Relaxed structures from a DFT study of La in place of Hf paired with a vacancy of O at the 180° domain wall on (010) in polar orthorhombic (Pca21) HfO2

They can include metastable forms and reference structures, such as a clean host or a free molecule. Learned potentials proposed many of the starting structures, and made any amorphous part.

The defect with the wall at one place (Hf55LaO111, charge +1), relaxed in r2SCAN+rVV10:
167
Lattice="5.0433 5.2312 0 -5.0433 5.2312 0 0.0001 0.0002 35.0619" pbc="T T T"
O -1.201 1.361 0.236
O -3.722 6.472 0.235
O 1.321 6.472 0.235
O -1.201 6.592 0.235
Hf 0.095 2.788 1.143
Hf -2.427 5.043 1.143
Hf 2.617 5.044 1.143
Hf 0.095 8.02 1.143
O -3.077 3.272 2.1
O 1.967 3.272 2.1
O -0.556 4.558 2.1
O -0.555 9.79 2.1
O -0.548 1.947 2.882
O -3.07 5.882 2.882
O 1.973 5.883 2.882
O -0.548 7.178 2.882
Hf 0.096 0.17 3.816
Hf 0.096 5.401 3.816
Hf -2.425 7.658 3.816
Hf 2.618 7.659 3.816
O -1.18 3.848 4.773
O -3.702 3.979 4.772
O 1.341 3.98 4.772
O -1.181 9.079 4.771
O -1.171 1.225 5.201
O -1.171 6.456 5.203
O -3.692 6.602 5.202
O 1.351 6.602 5.201
Hf 0.079 2.777 6.122
Hf -2.443 5.049 6.123
Hf 2.601 5.048 6.121
Hf 0.079 8.009 6.123
O -3.128 3.292 7.114
O 1.915 3.293 7.116
O -0.609 4.531 7.118
O -0.606 9.765 7.11
O -0.598 1.928 7.851
O -3.117 5.892 7.855
O 1.919 5.899 7.851
O -0.598 7.164 7.857
Hf 0.07 0.159 8.795
Hf 0.073 5.398 8.793
Hf -2.451 7.664 8.798
Hf 2.595 7.655 8.792
O -1.202 3.835 9.785
O -3.729 3.975 9.776
O 1.314 3.998 9.771
O -1.21 9.07 9.77
O -1.184 6.44 10.201
O 3.854 6.442 10.18
O -3.712 6.604 10.183
O 1.338 6.61 10.198
Hf 0.058 2.766 11.102
Hf -2.463 5.033 11.097
Hf 2.571 5.063 11.12
Hf 0.057 7.999 11.114
O 1.889 3.299 12.085
O -0.659 9.748 12.097
O -3.177 3.303 12.152
O -0.667 4.502 12.182
O -0.646 1.934 12.813
O -3.138 5.904 12.802
O 1.883 5.907 12.894
O -0.598 7.143 12.86
Hf 0.082 0.145 13.738
Hf -2.465 7.647 13.733
Hf 0.052 5.38 13.815
Hf 2.602 7.68 13.827
O 1.337 3.916 14.726
O -3.734 4 14.826
O -1.21 9.067 14.771
O -1.204 3.82 15.009
O 1.256 1.428 15.062
O 3.853 6.364 15.064
O -1.25 6.398 15.174
O 1.322 6.637 15.291
Hf 2.571 5.023 15.969
Hf 0.111 2.7 16.218
Hf -2.547 5.109 16.172
Hf -0.049 7.969 16.171
O 1.014 4.34 17.192
O 3.615 3.965 17.344
O 1.344 8.846 17.363
O -1.258 1.728 17.482
O -3.389 6.733 17.463
O -1.452 4.437 17.711
O -0.542 6.874 17.789
La 0.111 0.124 18.759
Hf -2.305 2.79 18.897
Hf 0.132 5.228 18.883
Hf -2.174 7.681 18.948
O 1.619 4.074 19.816
O 1.391 6.703 19.824
O -0.91 3.795 19.985
O -3.454 4.089 20.04
O -0.989 8.915 20.049
O -1.064 6.397 20.237
O -1.179 1.363 20.329
O -3.509 6.705 20.256
Hf 0.262 2.736 21.334
Hf 2.822 5.039 21.286
Hf 0.336 7.945 21.287
Hf -2.27 5.117 21.362
O -0.445 4.545 22.25
O -0.428 9.781 22.239
O -2.952 3.294 22.268
O 2.059 3.318 22.26
O 1.959 5.976 22.862
O -0.535 7.152 22.942
O -0.489 1.925 23.015
O -3.046 5.932 23.003
Hf -2.344 2.436 23.983
Hf -4.877 5.399 23.99
Hf 0.165 5.413 23.963
Hf -2.357 7.682 23.98
O -3.659 3.857 24.881
O 1.381 3.875 24.872
O -1.141 3.987 24.875
O -1.142 9.212 24.876
O -1.113 1.236 25.341
O -1.106 6.482 25.322
O -3.63 6.604 25.343
O 1.418 6.588 25.303
Hf 0.107 2.799 26.265
Hf 2.628 5.043 26.274
Hf -2.413 5.05 26.265
Hf 0.111 8.023 26.265
O -1.778 3.272 27.199
O -4.3 4.569 27.2
O 0.745 4.569 27.202
O -1.773 8.501 27.2
O 0.731 1.946 27.982
O -1.784 5.899 27.979
O 3.255 5.895 27.986
O 0.743 7.169 27.972
Hf 0.076 0.172 28.94
Hf 0.076 5.404 28.943
Hf -2.447 7.668 28.941
Hf 2.6 7.668 28.941
O -3.712 3.853 29.865
O 1.332 3.854 29.866
O -1.189 3.986 29.866
O -1.19 9.216 29.866
O -1.185 1.366 30.307
O -3.707 6.473 30.305
O 1.335 6.474 30.304
O -1.186 6.598 30.304
Hf 0.063 2.79 31.244
Hf -2.46 5.047 31.243
Hf 2.584 5.048 31.243
Hf 0.062 8.022 31.243
O -1.818 3.272 32.187
O -4.339 4.566 32.187
O 0.704 4.566 32.187
O -1.818 8.503 32.187
O 0.704 1.948 32.972
O -1.818 5.888 32.971
O 3.225 5.888 32.972
O 0.703 7.18 32.972
Hf 0.056 0.175 33.917
Hf 0.056 5.406 33.916
Hf -2.465 7.66 33.916
Hf 2.578 7.66 33.916
O -1.172 3.858 34.835
O -3.694 3.976 34.835
O 1.35 3.976 34.835
O -1.172 9.089 34.835
